Relaxed structures from a DFT study of Cr on Ni's site at the 1/2⟨110⟩ edge dislocation in Ni (Fm-3m)

They can include metastable forms and reference structures, such as a clean host or a free molecule. Learned potentials proposed many of the starting structures, and made any amorphous part.

The defect in the dipole's cell (CrNi743, net moment 479.1 μB), relaxed in RPBE with the first 504 atoms held:
744
Lattice="39.1815 0 0 0.065 24.6281 2.177 0 0 8.7077" pbc="T T T"
Ni 5.108 1.244 0.644
Ni 7.734 1.296 0.631
Ni 10.379 1.299 0.629
Ni 13.014 1.258 0.639
Ni 28.683 6.847 0.636
Ni 23.668 6.92 0.636
Ni 26.174 6.865 0.636
Ni 31.193 6.863 0.636
Ni 33.701 6.915 0.635
Ni 21.172 7.009 0.636
Ni 36.202 7.001 0.634
Ni 18.698 7.128 0.649
Ni 38.684 7.111 0.64
Ni 33.866 0.796 0.716
Ni 36.464 0.9 0.699
Ni 39.068 1.021 0.682
Ni 2.495 1.144 0.663
Ni 15.633 1.165 0.658
Ni 1.95 7.242 0.672
Ni 16.267 7.271 0.694
Ni 4.35 7.377 0.751
Ni 13.881 7.39 0.792
Ni 6.726 7.414 0.866
Ni 9.112 7.386 0.933
Ni 11.504 7.396 0.901
Ni 17.029 3.124 1.344
Ni 3.725 3.226 1.322
Ni 14.4 3.247 1.309
Ni 6.372 3.305 1.284
Ni 9.052 3.316 1.261
Ni 11.738 3.307 1.273
Ni 32.53 2.794 1.404
Ni 35.106 2.874 1.392
Ni 37.691 2.981 1.375
Ni 1.107 3.103 1.352
Ni 24.971 8.947 1.364
Ni 27.45 8.913 1.356
Ni 29.931 8.911 1.356
Ni 32.411 8.943 1.363
Ni 22.498 9.021 1.375
Ni 34.887 9.013 1.372
Ni 20.04 9.131 1.393
Ni 37.35 9.117 1.386
Ni 0.614 9.246 1.412
Ni 17.6 9.268 1.424
Ni 34.765 15.207 1.408
Ni 3.046 9.382 1.454
Ni 15.171 9.404 1.471
Ni 5.475 9.473 1.51
Ni 12.743 9.474 1.529
Ni 37.196 15.342 1.452
Ni 0.458 15.472 1.48
Ni 2.919 15.581 1.495
Ni 15.308 15.595 1.495
Ni 5.393 15.655 1.505
Ni 7.874 15.692 1.512
Ni 10.355 15.694 1.513
Ni 12.835 15.663 1.506
Ni 7.901 9.487 1.557
Ni 10.321 9.48 1.565
Ni 7.706 5.32 1.839
Ni 10.4 5.315 1.826
Ni 4.979 5.29 1.928
Ni 13.115 5.297 1.888
Ni 18.449 5.08 2.047
Ni 2.304 5.186 2.016
Ni 15.824 5.208 1.991
Ni 26.131 4.813 2.101
Ni 28.675 4.793 2.104
Ni 31.219 4.811 2.102
Ni 23.583 4.872 2.093
Ni 33.765 4.868 2.095
Ni 21.026 4.964 2.076
Ni 36.318 4.956 2.081
Ni 38.884 5.065 2.058
Ni 31.156 10.986 2.083
Ni 33.618 11.035 2.101
Ni 36.073 11.129 2.122
Ni 38.519 11.255 2.146
Ni 6.521 23.87 2.143
Ni 9.123 23.899 2.14
Ni 11.729 23.88 2.143
Ni 1.777 11.389 2.175
Ni 16.441 11.41 2.183
Ni 4.22 11.498 2.208
Ni 13.998 11.509 2.219
Ni 6.668 11.551 2.242
Ni 35.863 17.345 2.189
Ni 38.304 17.478 2.225
Ni 1.602 17.592 2.234
Ni 4.101 17.68 2.233
Ni 6.608 17.737 2.232
Ni 11.627 17.743 2.233
Ni 14.134 17.693 2.233
Ni 9.118 17.758 2.233
Ni 35.293 23.446 2.207
Ni 37.903 23.568 2.189
Ni 1.325 23.69 2.171
Ni 3.924 23.797 2.155
Ni 14.329 23.814 2.152
Ni 9.111 11.559 2.261
Ni 11.552 11.55 2.251
Ni 1.19 1.083 2.85
Ni 3.801 1.199 2.83
Ni 14.324 1.217 2.825
Ni 6.419 1.277 2.813
Ni 9.055 1.302 2.806
Ni 11.7 1.285 2.81
Ni 29.938 6.85 2.813
Ni 24.92 6.888 2.813
Ni 27.428 6.852 2.813
Ni 32.447 6.885 2.813
Ni 22.418 6.961 2.812
Ni 34.953 6.954 2.812
Ni 19.931 7.065 2.817
Ni 37.446 7.053 2.812
Ni 0.732 7.174 2.829
Ni 17.476 7.196 2.843
Ni 34.812 13.142 2.85
Ni 35.164 0.845 2.885
Ni 37.765 0.959 2.868
Ni 3.156 7.313 2.882
Ni 15.07 7.342 2.914
Ni 37.253 13.266 2.881
Ni 0.512 13.399 2.909
Ni 2.961 13.516 2.931
Ni 15.26 13.531 2.935
Ni 5.305 19.762 2.947
Ni 7.85 19.805 2.942
Ni 10.393 19.809 2.942
Ni 12.938 19.773 2.947
Ni 5.539 7.412 2.986
Ni 12.693 7.405 3.028
Ni 5.42 13.593 2.951
Ni 7.882 13.627 2.967
Ni 10.342 13.628 2.97
Ni 12.802 13.6 2.956
Ni 36.792 19.465 3.01
Ni 0.195 19.583 2.977
Ni 2.755 19.685 2.958
Ni 7.917 7.398 3.088
Ni 10.31 7.385 3.107
Ni 7.709 3.316 3.446
Ni 10.396 3.313 3.439
Ni 38.988 3.041 3.541
Ni 18.335 3.058 3.535
Ni 2.413 3.166 3.515
Ni 15.718 3.189 3.505
Ni 5.044 3.275 3.48
Ni 13.074 3.287 3.467
Ni 26.21 8.926 3.536
Ni 28.69 8.908 3.532
Ni 31.171 8.923 3.536
Ni 23.733 8.979 3.546
Ni 33.65 8.973 3.544
Ni 31.243 2.767 3.585
Ni 33.817 2.83 3.576
Ni 36.397 2.925 3.561
Ni 21.267 9.072 3.56
Ni 36.121 9.061 3.555
Ni 18.818 9.197 3.583
Ni 38.576 9.179 3.574
Ni 1.832 9.315 3.608
Ni 16.385 9.34 3.623
Ni 35.98 15.273 3.609
Ni 38.416 15.409 3.645
Ni 3.975 21.765 3.647
Ni 6.55 21.832 3.638
Ni 11.697 21.841 3.638
Ni 14.274 21.78 3.647
Ni 9.123 21.859 3.636
Ni 4.26 9.437 3.658
Ni 13.957 9.45 3.677
Ni 6.689 9.487 3.714
Ni 9.111 9.482 3.743
Ni 11.531 9.481 3.729
Ni 1.686 15.53 3.666
Ni 4.155 15.623 3.677
Ni 14.072 15.634 3.678
Ni 6.633 15.678 3.686
Ni 9.115 15.697 3.69
Ni 11.595 15.683 3.687
Ni 35.373 21.423 3.711
Ni 37.983 21.548 3.684
Ni 1.394 21.666 3.663
Ni 9.055 5.318 4.001
Ni 11.751 5.312 4.023
Ni 6.346 5.315 4.052
Ni 14.48 5.262 4.12
Ni 19.742 5.019 4.241
Ni 37.598 5.008 4.248
Ni 0.997 5.125 4.218
Ni 17.145 5.144 4.201
Ni 3.63 5.245 4.156
Ni 24.858 4.838 4.275
Ni 27.404 4.798 4.28
Ni 29.947 4.797 4.28
Ni 32.491 4.835 4.277
Ni 22.306 4.915 4.263
Ni 35.04 4.909 4.266
Ni 32.387 11.005 4.269
Ni 34.847 11.077 4.288
Ni 37.297 11.19 4.31
Ni 0.557 11.322 4.337
Ni 17.661 11.343 4.344
Ni 34.66 17.274 4.329
Ni 2.625 23.747 4.339
Ni 5.222 23.839 4.325
Ni 15.63 23.765 4.337
Ni 7.821 23.89 4.318
Ni 10.426 23.895 4.318
Ni 13.029 23.852 4.323
Ni 2.998 11.449 4.368
Ni 5.444 11.532 4.402
Ni 12.774 11.536 4.413
Ni 15.22 11.467 4.377
Ni 7.89 11.559 4.431
Ni 10.331 11.557 4.436
Ni 37.078 17.414 4.389
Ni 0.359 17.538 4.409
Ni 2.849 17.64 4.411
Ni 5.354 17.713 4.409
Ni 12.881 17.723 4.41
Ni 7.863 17.752 4.409
Ni 10.373 17.755 4.41
Ni 33.986 23.393 4.394
Ni 36.598 23.506 4.375
Ni 39.206 23.63 4.357
Ni 39.068 1.021 5.036
Ni 2.495 1.144 5.017
Ni 5.109 1.244 4.998
Ni 15.633 1.165 5.012
Ni 7.734 1.296 4.985
Ni 10.379 1.299 4.983
Ni 13.014 1.258 4.993
Ni 28.683 6.847 4.99
Ni 23.668 6.92 4.989
Ni 26.174 6.865 4.99
Ni 31.193 6.863 4.99
Ni 33.701 6.915 4.989
Ni 21.172 7.009 4.99
Ni 36.202 7.001 4.988
Ni 18.698 7.128 5.003
Ni 38.684 7.111 4.994
Ni 1.95 7.242 5.026
Ni 16.267 7.271 5.048
Ni 33.589 13.097 5.01
Ni 36.033 13.2 5.043
Ni 33.866 0.796 5.069
Ni 36.464 0.9 5.053
Ni 4.35 7.376 5.105
Ni 13.881 7.39 5.146
Ni 38.473 13.333 5.073
Ni 1.735 13.461 5.097
Ni 4.189 13.56 5.118
Ni 6.651 13.615 5.137
Ni 9.112 13.63 5.148
Ni 11.572 13.618 5.142
Ni 14.032 13.571 5.123
Ni 1.477 19.636 5.143
Ni 4.031 19.727 5.128
Ni 14.212 19.741 5.128
Ni 6.578 19.788 5.12
Ni 9.122 19.812 5.119
Ni 11.665 19.796 5.121
Ni 6.726 7.414 5.22
Ni 35.48 19.403 5.214
Ni 38.089 19.525 5.168
Ni 9.112 7.386 5.287
Ni 11.504 7.395 5.255
Ni 6.372 3.305 5.638
Ni 9.051 3.316 5.615
Ni 11.738 3.307 5.626
Ni 35.106 2.874 5.746
Ni 37.691 2.981 5.728
Ni 1.107 3.103 5.706
Ni 17.029 3.124 5.698
Ni 3.725 3.226 5.675
Ni 14.4 3.247 5.663
Ni 24.971 8.947 5.717
Ni 27.45 8.913 5.71
Ni 29.931 8.911 5.71
Ni 32.411 8.943 5.716
Ni 22.498 9.021 5.729
Ni 34.887 9.013 5.726
Ni 20.04 9.131 5.746
Ni 37.35 9.117 5.739
Ni 32.53 2.794 5.758
Ni 0.614 9.246 5.765
Ni 17.6 9.268 5.778
Ni 3.046 9.382 5.808
Ni 15.171 9.404 5.825
Ni 34.765 15.207 5.761
Ni 37.196 15.342 5.806
Ni 0.458 15.472 5.834
Ni 2.919 15.581 5.849
Ni 15.308 15.595 5.849
Ni 0.1 21.609 5.85
Ni 2.686 21.719 5.832
Ni 5.263 21.803 5.819
Ni 12.985 21.815 5.818
Ni 7.837 21.851 5.813
Ni 10.41 21.855 5.814
Ni 5.475 9.473 5.864
Ni 7.901 9.487 5.911
Ni 10.321 9.48 5.919
Ni 12.743 9.474 5.883
Ni 5.393 15.655 5.858
Ni 7.874 15.692 5.866
Ni 10.355 15.694 5.867
Ni 12.835 15.663 5.86
Ni 36.681 21.485 5.874
Ni 7.706 5.32 6.193
Ni 10.4 5.315 6.18
Ni 13.115 5.297 6.241
Ni 15.824 5.208 6.345
Ni 4.98 5.29 6.282
Ni 23.583 4.872 6.447
Ni 33.765 4.868 6.449
Ni 21.026 4.964 6.43
Ni 36.318 4.956 6.435
Ni 18.449 5.08 6.401
Ni 38.884 5.065 6.412
Ni 2.304 5.186 6.37
Ni 31.156 10.986 6.437
Ni 26.131 4.813 6.455
Ni 28.675 4.793 6.458
Ni 31.219 4.811 6.456
Ni 33.618 11.035 6.455
Ni 36.073 11.129 6.476
Ni 38.519 11.255 6.5
Ni 1.777 11.389 6.529
Ni 16.441 11.41 6.537
Ni 35.863 17.345 6.543
Ni 37.903 23.568 6.542
Ni 1.325 23.69 6.525
Ni 3.924 23.797 6.508
Ni 14.329 23.814 6.506
Ni 6.521 23.87 6.497
Ni 9.123 23.899 6.494
Ni 11.729 23.88 6.496
Ni 4.22 11.498 6.562
Ni 13.998 11.509 6.572
Ni 6.668 11.551 6.596
Ni 9.111 11.559 6.614
Ni 11.552 11.55 6.605
Ni 38.304 17.478 6.579
Ni 1.602 17.592 6.588
Ni 4.101 17.68 6.587
Ni 6.608 17.737 6.586
Ni 11.627 17.743 6.587
Ni 14.134 17.693 6.587
Ni 9.118 17.758 6.587
Ni 35.293 23.446 6.561
Ni 35.164 0.845 7.239
Ni 37.765 0.959 7.222
Ni 1.19 1.083 7.204
Ni 3.801 1.199 7.184
Ni 14.324 1.217 7.179
Ni 6.419 1.277 7.167
Ni 9.056 1.302 7.16
Ni 11.699 1.285 7.164
Ni 29.938 6.85 7.167
Ni 24.92 6.888 7.167
Ni 27.428 6.852 7.167
Ni 32.447 6.885 7.167
Ni 22.418 6.961 7.166
Ni 34.953 6.954 7.166
Ni 19.931 7.065 7.171
Ni 37.446 7.053 7.167
Ni 0.732 7.174 7.183
Ni 17.476 7.196 7.197
Ni 3.156 7.313 7.236
Ni 34.812 13.142 7.204
Ni 37.253 13.266 7.235
Ni 15.07 7.342 7.268
Ni 5.539 7.412 7.34
Ni 0.512 13.399 7.263
Ni 2.961 13.516 7.285
Ni 15.26 13.531 7.289
Ni 5.42 13.593 7.305
Ni 7.882 13.627 7.321
Ni 10.342 13.628 7.324
Ni 12.802 13.6 7.31
Ni 0.195 19.583 7.331
Ni 2.755 19.685 7.312
Ni 5.305 19.762 7.3
Ni 7.85 19.805 7.296
Ni 10.393 19.809 7.296
Ni 12.938 19.773 7.301
Ni 7.917 7.398 7.442
Ni 12.694 7.405 7.382
Ni 36.792 19.465 7.364
Ni 10.31 7.385 7.461
Ni 5.044 3.275 7.834
Ni 7.709 3.316 7.8
Ni 10.396 3.314 7.793
Ni 13.074 3.287 7.821
Ni 31.243 2.767 7.939
Ni 33.817 2.83 7.93
Ni 36.397 2.925 7.915
Ni 38.988 3.041 7.895
Ni 18.335 3.058 7.889
Ni 2.413 3.167 7.869
Ni 15.718 3.19 7.859
Ni 26.21 8.926 7.89
Ni 28.69 8.908 7.886
Ni 31.171 8.923 7.89
Ni 23.733 8.979 7.9
Ni 33.65 8.973 7.898
Ni 21.267 9.072 7.914
Ni 36.121 9.061 7.909
Ni 18.818 9.197 7.937
Ni 38.576 9.179 7.928
Ni 1.832 9.315 7.962
Ni 16.385 9.34 7.977
Ni 4.26 9.437 8.012
Ni 13.957 9.45 8.031
Ni 35.98 15.273 7.963
Ni 38.416 15.409 7.999
Ni 1.686 15.53 8.02
Ni 4.155 15.623 8.031
Ni 14.072 15.634 8.032
Ni 6.633 15.678 8.04
Ni 9.115 15.697 8.045
Ni 11.595 15.683 8.042
Ni 37.984 21.548 8.038
Ni 1.394 21.666 8.017
Ni 3.975 21.765 8.001
Ni 6.55 21.832 7.992
Ni 11.697 21.841 7.992
Ni 14.274 21.78 8.001
Ni 9.123 21.859 7.99
Ni 6.689 9.487 8.068
Ni 9.111 9.482 8.098
Ni 11.531 9.481 8.083
Ni 35.373 21.423 8.065
Ni 6.346 5.315 8.406
Ni 9.054 5.318 8.355
Ni 11.751 5.312 8.377
Ni 3.63 5.245 8.51
Ni 14.48 5.262 8.474
Ni 24.858 4.838 8.629
Ni 27.404 4.798 8.634
Ni 29.947 4.797 8.635
Ni 32.491 4.835 8.631
Ni 22.306 4.915 8.617
Ni 35.04 4.909 8.62
Ni 19.742 5.019 8.595
Ni 37.598 5.008 8.602
Ni 0.997 5.125 8.572
Ni 17.145 5.144 8.556
Ni 32.387 11.005 8.623
Ni 34.847 11.077 8.642
Ni 37.297 11.19 8.664
Ni 0.557 11.322 8.691
Ni 17.661 11.343 8.698
Ni 2.998 11.449 8.722
Ni 15.22 11.467 8.731
Ni 34.66 17.274 8.683
Ni 37.078 17.414 8.743
Ni 33.986 23.393 8.749
Ni 36.598 23.506 8.729
Ni 39.206 23.63 8.711
Ni 2.625 23.747 8.694
Ni 5.222 23.839 8.679
Ni 15.63 23.765 8.691
Ni 7.821 23.89 8.672
Ni 10.426 23.895 8.672
Ni 13.029 23.852 8.677
Ni 5.444 11.532 8.757
Ni 12.774 11.536 8.767
Ni 7.89 11.559 8.785
Ni 10.331 11.557 8.79
Ni 0.359 17.538 8.763
Ni 2.85 17.64 8.765
Ni 5.354 17.713 8.763
Ni 12.881 17.723 8.764
Ni 7.863 17.752 8.763
Ni 10.373 17.755 8.764
Ni 33.589 13.097 9.364
Ni 36.033 13.2 9.397
Ni 38.473 13.333 9.427
Ni 1.735 13.461 9.452
Ni 4.189 13.56 9.472
Ni 6.651 13.615 9.491
Ni 9.112 13.63 9.502
Ni 11.572 13.618 9.496
Ni 14.032 13.571 9.477
Ni 38.089 19.525 9.522
Ni 1.477 19.636 9.497
Ni 4.031 19.727 9.482
Ni 14.212 19.741 9.482
Ni 6.578 19.788 9.475
Ni 9.121 19.812 9.473
Ni 11.665 19.796 9.475
Ni 35.48 19.403 9.569
Ni 36.681 21.485 10.228
Ni 0.1 21.609 10.204
Ni 2.686 21.719 10.186
Ni 5.263 21.803 10.173
Ni 12.985 21.815 10.173
Ni 7.837 21.851 10.168
Ni 10.41 21.855 10.168
Ni 26.061 0.732 0.723
Ni 28.669 0.71 0.729
Ni 31.27 0.73 0.726
Ni 23.46 0.802 0.712
Ni 20.856 0.913 0.698
Ni 18.247 1.039 0.678
Ni 25.068 15.131 1.348
Ni 24.807 2.797 1.403
Ni 27.382 2.753 1.408
Ni 29.956 2.751 1.409
Ni 22.227 2.882 1.389
Ni 19.637 2.994 1.37
Ni 32.335 15.126 1.351
Ni 22.638 15.208 1.404
Ni 20.21 15.355 1.45
Ni 17.768 15.489 1.479
Ni 28.701 17.221 1.931
Ni 26.308 17.216 1.974
Ni 31.09 17.192 1.99
Ni 23.775 11.04 2.103
Ni 26.235 10.989 2.083
Ni 28.695 10.975 2.074
Ni 21.321 11.139 2.126
Ni 23.925 17.203 2.102
Ni 33.467 17.216 2.103
Ni 18.879 11.273 2.152
Ni 21.542 17.353 2.184
Ni 19.106 17.494 2.223
Ni 16.63 17.608 2.233
Ni 27.421 23.323 2.242
Ni 30.053 23.308 2.238
Ni 24.774 23.356 2.225
Ni 32.679 23.352 2.227
Ni 22.144 23.466 2.209
Ni 19.539 23.583 2.187
Ni 16.93 23.709 2.169
Ni 16.941 1.103 2.846
Ni 27.478 13.05 2.788
Ni 29.919 13.046 2.788
Ni 25.034 13.071 2.814
Ni 32.365 13.067 2.815
Ni 27.362 0.712 2.903
Ni 29.97 0.713 2.906
Ni 24.76 0.761 2.894
Ni 32.568 0.758 2.899
Ni 22.16 0.852 2.882
Ni 19.553 0.973 2.866
Ni 22.587 13.147 2.851
Ni 20.148 13.279 2.883
Ni 17.709 13.417 2.911
Ni 20.636 19.478 3.01
Ni 18.047 19.6 2.978
Ni 15.487 19.701 2.958
Ni 23.289 19.347 3.092
Ni 34.15 19.347 3.077
Ni 26.044 19.297 3.21
Ni 28.732 19.289 3.217
Ni 31.433 19.287 3.18
Ni 26.279 15.125 3.498
Ni 28.7 15.124 3.477
Ni 31.121 15.116 3.502
Ni 28.669 2.746 3.586
Ni 23.518 2.835 3.574
Ni 26.095 2.769 3.583
Ni 20.934 2.934 3.557
Ni 23.853 15.147 3.563
Ni 33.55 15.156 3.557
Ni 21.426 15.281 3.606
Ni 18.991 15.425 3.644
Ni 16.54 15.546 3.665
Ni 24.708 21.319 3.743
Ni 32.741 21.321 3.747
Ni 22.066 21.43 3.71
Ni 19.452 21.563 3.684
Ni 16.856 21.684 3.663
Ni 27.393 21.296 3.781
Ni 30.074 21.289 3.778
Ni 27.503 17.222 4.116
Ni 29.898 17.211 4.126
Ni 25.12 17.196 4.205
Ni 32.278 17.188 4.222
Ni 25.004 11.009 4.27
Ni 27.465 10.979 4.253
Ni 29.925 10.976 4.253
Ni 22.547 11.084 4.291
Ni 20.099 11.204 4.315
Ni 22.742 17.277 4.323
Ni 20.332 17.427 4.387
Ni 17.873 17.554 4.407
Ni 15.384 17.655 4.41
Ni 26.088 23.323 4.405
Ni 28.733 23.305 4.419
Ni 31.369 23.323 4.411
Ni 23.463 23.396 4.389
Ni 20.845 23.517 4.375
Ni 18.234 23.647 4.355
Ni 18.248 1.038 5.032
Ni 28.699 13.046 4.96
Ni 23.81 13.099 5.012
Ni 26.257 13.056 4.975
Ni 31.141 13.051 4.976
Ni 21.367 13.21 5.044
Ni 26.06 0.73 5.078
Ni 28.665 0.705 5.081
Ni 31.27 0.73 5.08
Ni 23.461 0.802 5.067
Ni 20.859 0.91 5.05
Ni 18.929 13.35 5.075
Ni 16.486 13.479 5.1
Ni 16.766 19.654 5.144
Ni 21.934 19.411 5.22
Ni 19.337 19.541 5.17
Ni 24.66 19.31 5.322
Ni 32.796 19.306 5.307
Ni 27.413 19.29 5.398
Ni 30.076 19.285 5.388
Ni 22.227 2.881 5.743
Ni 19.637 2.994 5.723
Ni 25.068 15.132 5.704
Ni 27.492 15.123 5.658
Ni 29.911 15.119 5.661
Ni 32.335 15.126 5.705
Ni 24.807 2.797 5.756
Ni 27.382 2.752 5.762
Ni 29.955 2.751 5.763
Ni 22.638 15.212 5.761
Ni 20.21 15.355 5.805
Ni 17.768 15.489 5.833
Ni 18.152 21.626 5.85
Ni 15.563 21.736 5.831
Ni 26.044 21.295 5.94
Ni 31.412 21.297 5.942
Ni 23.385 21.366 5.902
Ni 34.061 21.365 5.905
Ni 20.756 21.498 5.875
Ni 28.735 21.293 5.964
Ni 26.313 17.204 6.326
Ni 28.703 17.219 6.287
Ni 31.091 17.193 6.344
Ni 26.234 10.989 6.437
Ni 28.695 10.974 6.428
Ni 23.934 17.219 6.441
Ni 23.775 11.04 6.457
Ni 21.321 11.139 6.479
Ni 18.879 11.273 6.506
Ni 33.467 17.216 6.457
Ni 21.546 17.353 6.541
Ni 19.539 23.583 6.542
Ni 16.931 23.709 6.523
Ni 19.108 17.494 6.578
Ni 16.631 17.608 6.587
Ni 27.403 23.307 6.59
Ni 30.053 23.309 6.594
Ni 24.774 23.362 6.569
Ni 32.679 23.352 6.581
Ni 22.157 23.453 6.56
Ni 27.48 13.044 7.14
Ni 29.92 13.045 7.142
Ni 24.76 0.76 7.25
Ni 22.16 0.853 7.236
Ni 19.554 0.973 7.218
Ni 16.941 1.103 7.199
Ni 22.587 13.147 7.205
Ni 25.033 13.069 7.169
Ni 32.365 13.067 7.169
Ni 20.148 13.278 7.237
Ni 27.363 0.713 7.256
Ni 29.968 0.712 7.258
Ni 32.568 0.758 7.253
Ni 17.709 13.417 7.265
Ni 18.048 19.6 7.332
Ni 15.487 19.701 7.311
Ni 34.151 19.347 7.43
Ni 23.294 19.353 7.434
Ni 20.639 19.477 7.371
Ni 26.026 19.289 7.538
Ni 31.433 19.288 7.534
Ni 28.734 19.287 7.58
Ni 26.286 15.108 7.85
Ni 28.702 15.123 7.831
Ni 28.669 2.747 7.939
Ni 23.518 2.835 7.928
Ni 26.095 2.769 7.937
Ni 20.934 2.935 7.911
Ni 31.122 15.117 7.856
Ni 23.851 15.158 7.909
Ni 33.551 15.157 7.911
Ni 21.423 15.28 7.961
Ni 18.991 15.425 7.998
Ni 16.54 15.546 8.019
Ni 19.452 21.563 8.039
Ni 16.856 21.684 8.016
Ni 24.711 21.325 8.101
Ni 27.382 21.289 8.133
Ni 30.075 21.289 8.134
Ni 32.741 21.321 8.1
Ni 22.071 21.428 8.065
Ni 25.124 17.186 8.545
Ni 27.502 17.216 8.472
Ni 29.899 17.209 8.481
Ni 25.004 11.009 8.624
Ni 27.465 10.977 8.607
Ni 29.925 10.977 8.608
Ni 22.547 11.084 8.645
Ni 32.279 17.189 8.576
Ni 20.099 11.203 8.669
Ni 22.748 17.282 8.679
Ni 20.334 17.428 8.741
Ni 23.465 23.398 8.747
Ni 20.848 23.516 8.727
Ni 18.234 23.647 8.709
Ni 17.873 17.554 8.761
Ni 15.384 17.654 8.764
Ni 26.087 23.324 8.764
Ni 28.728 23.302 8.769
Ni 31.369 23.323 8.765
Ni 28.698 13.046 9.315
Ni 26.257 13.054 9.33
Ni 31.141 13.051 9.33
Ni 23.81 13.102 9.364
Ni 21.367 13.208 9.398
Ni 18.929 13.35 9.429
Ni 16.486 13.479 9.454
Ni 19.328 19.541 9.523
Ni 16.764 19.654 9.497
Ni 21.951 19.415 9.575
Cr 24.669 19.293 9.685
Ni 27.39 19.292 9.745
Ni 30.089 19.285 9.741
Ni 32.799 19.307 9.66
Ni 27.489 15.126 10.012
Ni 29.91 15.119 10.015
Ni 20.758 21.497 10.227
Ni 18.151 21.627 10.204
Ni 15.563 21.736 10.185
Ni 26.049 21.305 10.3
Ni 28.731 21.29 10.313
Ni 31.413 21.297 10.297
Ni 23.384 21.372 10.259
Ni 34.061 21.366 10.259
